Relaxed structures from a DFT study of interstitial F in amorphous In-Ga-Zn oxide (In:Ga:Zn = 2:1:3)

They can include metastable forms and reference structures, such as a clean host or a free molecule. Learned potentials proposed many of the starting structures, and made any amorphous part.

A periodic cell (FGa12In24O90Zn36, charge -1), relaxed in r2SCAN:
163
Lattice="12.759 0 0 0 12.759 0 0 0 12.759" pbc="T T T"
Zn 4.637 3.457 0.121
O 3.259 2.075 0.169
O 7.286 4.678 0.172
Zn 9.213 0.239 0.436
O 5.604 0.436 0.471
Zn 10.566 5.566 0.512
O 3.366 4.878 0.596
Ga 11.985 9.222 0.612
Zn 1.232 11.603 0.556
Zn 11.574 2.665 0.774
Ga 8.377 3.364 0.812
O 10.749 10.573 0.912
Zn 6.478 11.414 1.011
In 1.255 4.944 1.059
O 0.863 9.802 1.085
O 6.074 7.11 1.217
O 5.117 9.953 1.271
O 11.451 7.658 1.365
Zn 2.166 8.487 1.369
Zn 1.83 1.885 1.523
O 12.006 4.604 1.517
Zn 6.34 5.282 1.775
Zn 9.518 7.981 1.8
F 7.692 9.914 1.794
O 1.068 0.174 1.892
O 9.259 6.055 1.909
O 5.388 3.395 1.973
O 1.562 6.75 2.17
O 9.092 12.475 2.288
In 5.609 1.273 2.385
Zn 6.145 8.649 2.358
O 8.287 2.622 2.48
Ga 10.07 10.972 2.598
O 11.492 2.02 2.717
O 1.681 3.579 2.686
Zn 4.128 10.641 2.7
O 5.683 11.932 2.946
O 3.568 1.444 3.004
Zn 12.45 7.333 2.95
Zn 9.704 1.359 3.057
O 3.261 8.68 3.053
In 3.703 3.646 3.207
O 9.764 9.284 3.249
Zn 12.6 0.462 3.328
Ga 2.902 6.893 3.429
In 11.744 4.041 3.525
O 7.109 5.054 3.65
Ga 8.862 5.694 3.612
O 4.211 5.666 3.7
O 2.774 11.222 3.831
O 11.271 11.685 3.922
O 0.15 8.923 3.986
Ga 2.83 0.25 4.19
O 12.225 5.953 4.218
O 6.568 8.256 4.185
O 6.314 1.482 4.375
Zn 5.966 6.429 4.412
In 7.841 3.015 4.546
O 9.704 4.271 4.545
O 1.234 0.952 4.828
In 2.036 9.447 4.755
O 9.194 6.938 4.893
In 8.531 8.911 4.936
Ga 11.87 10.092 4.899
In 6.141 12.08 4.936
O 9.385 1.428 5.036
O 2.29 7.111 5.156
O 8.03 11.115 5.173
O 12.338 3.316 5.338
O 3.607 3.347 5.358
O 4.037 0.158 5.657
In 1.551 3.045 5.693
In 9.812 12.156 5.68
O 10.368 9.935 5.937
O 0.49 10.876 5.87
Zn 10.894 2.252 6.021
Zn 3.536 5.65 6.011
In 0.456 6.368 5.968
Zn 9.954 5.67 6.119
In 5.188 1.991 6.171
O 5.492 10.299 6.233
O 6.747 3.385 6.286
O 5.327 6.374 6.303
Zn 0.615 0.008 6.495
O 11.446 0.388 6.649
Zn 5.715 8.345 6.575
O 2.719 9.547 6.706
O 1.885 4.998 6.874
O 7.732 8.637 6.948
O 6.404 0.018 6.995
O 12.694 8.216 6.988
Zn 6.645 5.08 7.129
In 3.783 11.263 7.062
O 11.517 5.753 7.178
In 7.382 10.805 7.264
O 0.982 2.143 7.481
O 8.532 5.525 7.576
In 0.895 9.927 7.764
O 9.29 11.64 7.813
O 10.669 2.816 7.894
Zn 10.358 9.92 7.933
O 2.001 12.222 7.966
O 4.52 1.847 8.183
Ga 11.724 7.235 8.229
Zn 8.261 7.373 8.366
Zn 9.355 4.044 8.491
Ga 12.359 2.79 8.632
O 5.303 8.174 8.587
In 10.899 0.115 8.675
Zn 5.568 0.222 8.741
In 2.492 1.472 8.704
O 10.174 8.115 8.75
O 11.901 10.882 8.73
Zn 1.819 5.025 8.923
O 5.776 4.966 8.909
O 4.351 11.156 9.133
O 7.183 10.334 9.246
Ga 4.894 6.575 9.357
Zn 4.711 3.369 9.493
O 0.208 6.876 9.49
O 12.399 1.234 9.639
O 0.196 4.151 9.607
Ga 5.491 9.737 9.602
O 3.093 6.332 9.701
O 1.673 9.626 9.692
O 2.785 3.391 9.763
O 9.466 0.721 10.052
O 8.688 3.554 10.186
O 6.493 0.21 10.31
O 7.94 6.918 10.314
In 2.235 11.498 10.303
In 8.218 11.796 10.336
O 2.771 0.72 10.599
O 9.78 10.275 10.736
Zn 11.731 10.668 10.709
In 7.119 4.82 10.816
Zn 12.316 5.456 10.799
In 9.935 7.948 10.907
In 1.12 8.039 10.929
O 5.624 3.205 11.205
O 5.397 6.307 11.185
Ga 9.51 2.214 11.259
O 5.623 9.26 11.35
Zn 2.111 2.618 11.409
O 10.703 6.126 11.452
O 11.999 8.864 11.529
O 0.357 11.806 11.488
Zn 12.51 0.898 11.568
Zn 6.401 1.451 11.696
In 3.358 6.202 11.826
O 1.14 5.997 11.952
In 6.798 7.678 12.098
O 2.819 8.206 12.275
O 3.039 11.33 12.313
Zn 3.837 0.328 12.374
O 10.748 1.152 12.387
Zn 4.1 9.713 12.415
O 8.113 1.82 12.502
O 7.959 11.675 12.464
O 0.576 2.476 12.582
O 10.005 3.633 12.737
O 8.774 8.269 12.684
Zn 9.097 10.175 12.658

A periodic cell (FGa12In24O90Zn36, charge -1), relaxed in HSE06:
163
Lattice="12.759 0 0 0 12.759 0 0 0 12.759" pbc="T T T"
Zn 4.624 3.458 0.134
O 3.264 2.06 0.153
O 7.293 4.656 0.175
Zn 9.212 0.234 0.441
O 5.6 0.439 0.486
O 3.355 4.89 0.541
Zn 10.573 5.554 0.516
Zn 1.224 11.596 0.548
Ga 11.978 9.226 0.625
Zn 11.588 2.665 0.768
Ga 8.396 3.357 0.815
O 10.741 10.566 0.926
Zn 6.468 11.415 1.014
In 1.27 4.965 1.059
O 0.862 9.794 1.073
O 6.099 7.11 1.201
O 5.101 9.956 1.274
O 11.452 7.671 1.385
Zn 2.166 8.48 1.363
Zn 1.833 1.885 1.504
O 12.03 4.605 1.522
Zn 6.367 5.282 1.768
Zn 9.519 7.977 1.794
F 7.679 9.921 1.784
O 1.056 0.179 1.872
O 9.266 6.051 1.918
O 5.361 3.387 1.993
O 1.568 6.752 2.175
Zn 6.154 8.646 2.343
O 9.11 12.481 2.292
In 5.565 1.26 2.395
O 8.318 2.65 2.491
O 1.714 3.587 2.644
Ga 10.064 10.971 2.608
O 11.497 2.031 2.716
Zn 4.127 10.637 2.721
O 3.551 1.429 3.014
Zn 12.453 7.338 2.966
O 5.67 11.93 2.967
Zn 9.712 1.365 3.068
O 3.248 8.682 3.059
In 3.698 3.633 3.237
O 9.734 9.29 3.248
Zn 12.613 0.474 3.324
Ga 2.886 6.906 3.446
In 11.742 4.045 3.523
O 7.106 5.062 3.646
Ga 8.86 5.691 3.616
O 4.165 5.659 3.762
O 2.761 11.224 3.842
O 11.261 11.685 3.931
O 0.142 8.939 3.994
Ga 2.833 0.245 4.215
O 12.247 5.942 4.222
O 6.572 8.252 4.178
O 6.311 1.478 4.362
Zn 5.961 6.428 4.421
In 7.839 3.007 4.536
O 9.703 4.274 4.546
O 1.237 0.943 4.841
In 2.02 9.462 4.754
O 9.187 6.938 4.889
In 8.526 8.907 4.936
Ga 11.863 10.102 4.908
In 6.154 12.081 4.941
O 9.382 1.427 5.041
O 2.264 7.147 5.162
O 8.034 11.119 5.176
O 12.352 3.296 5.312
O 3.589 3.277 5.355
O 4.049 0.14 5.667
In 1.547 3.037 5.714
In 9.81 12.16 5.682
O 10.361 9.932 5.932
O 0.475 10.873 5.887
Zn 10.894 2.257 6.026
Zn 3.526 5.709 6.002
In 0.45 6.378 5.972
Zn 9.947 5.672 6.12
In 5.194 1.973 6.165
O 5.502 10.306 6.242
O 6.735 3.379 6.256
O 5.335 6.378 6.313
Zn 0.606 0.003 6.503
Zn 5.738 8.349 6.591
O 11.434 0.392 6.658
O 2.707 9.566 6.696
O 1.889 5.005 6.844
O 6.422 0.022 6.983
O 12.701 8.22 7
O 7.748 8.647 6.951
Zn 6.644 5.058 7.134
In 3.787 11.253 7.062
O 11.519 5.783 7.168
In 7.391 10.811 7.257
O 0.995 2.15 7.5
O 8.532 5.515 7.578
In 0.896 9.925 7.765
O 9.293 11.642 7.791
O 10.682 2.851 7.885
Zn 10.358 9.92 7.926
O 2.011 12.226 7.963
O 4.536 1.838 8.174
Ga 11.731 7.245 8.237
Zn 8.281 7.363 8.369
Zn 9.349 4.038 8.513
Ga 12.36 2.791 8.638
O 5.315 8.168 8.597
In 10.885 0.106 8.671
Zn 5.589 0.212 8.736
In 2.52 1.46 8.684
O 11.895 10.886 8.727
O 10.179 8.113 8.767
Zn 1.843 4.994 8.902
O 5.794 4.958 8.921
O 4.363 11.152 9.114
O 7.178 10.367 9.234
Ga 4.917 6.566 9.359
Zn 4.722 3.357 9.5
O 0.203 6.912 9.507
O 12.357 1.238 9.633
O 0.197 4.17 9.583
Ga 5.501 9.741 9.593
O 2.793 3.366 9.745
O 3.119 6.303 9.68
O 1.654 9.64 9.694
O 9.456 0.708 10.046
O 8.682 3.549 10.204
O 6.496 0.217 10.316
O 7.941 6.904 10.326
In 2.208 11.505 10.302
In 8.209 11.798 10.35
O 2.76 0.71 10.575
O 9.768 10.273 10.734
Zn 11.722 10.659 10.701
In 7.114 4.809 10.832
Zn 12.339 5.473 10.796
In 9.933 7.936 10.916
In 1.101 8.066 10.945
O 5.625 3.205 11.216
O 5.398 6.308 11.186
Ga 9.505 2.199 11.261
O 5.631 9.257 11.337
Zn 2.116 2.596 11.397
O 10.717 6.133 11.459
O 11.989 8.869 11.546
O 0.348 11.805 11.482
Zn 12.495 0.895 11.558
Zn 6.411 1.452 11.707
In 3.347 6.217 11.794
O 1.141 6.024 11.959
In 6.799 7.678 12.084
O 2.814 8.21 12.259
O 3.036 11.327 12.289
Zn 3.842 0.317 12.359
O 10.737 1.153 12.377
Zn 4.108 9.715 12.403
O 8.12 1.818 12.513
O 7.958 11.674 12.464
O 0.573 2.462 12.558
O 10.015 3.627 12.741
O 8.768 8.271 12.674
Zn 9.102 10.175 12.65
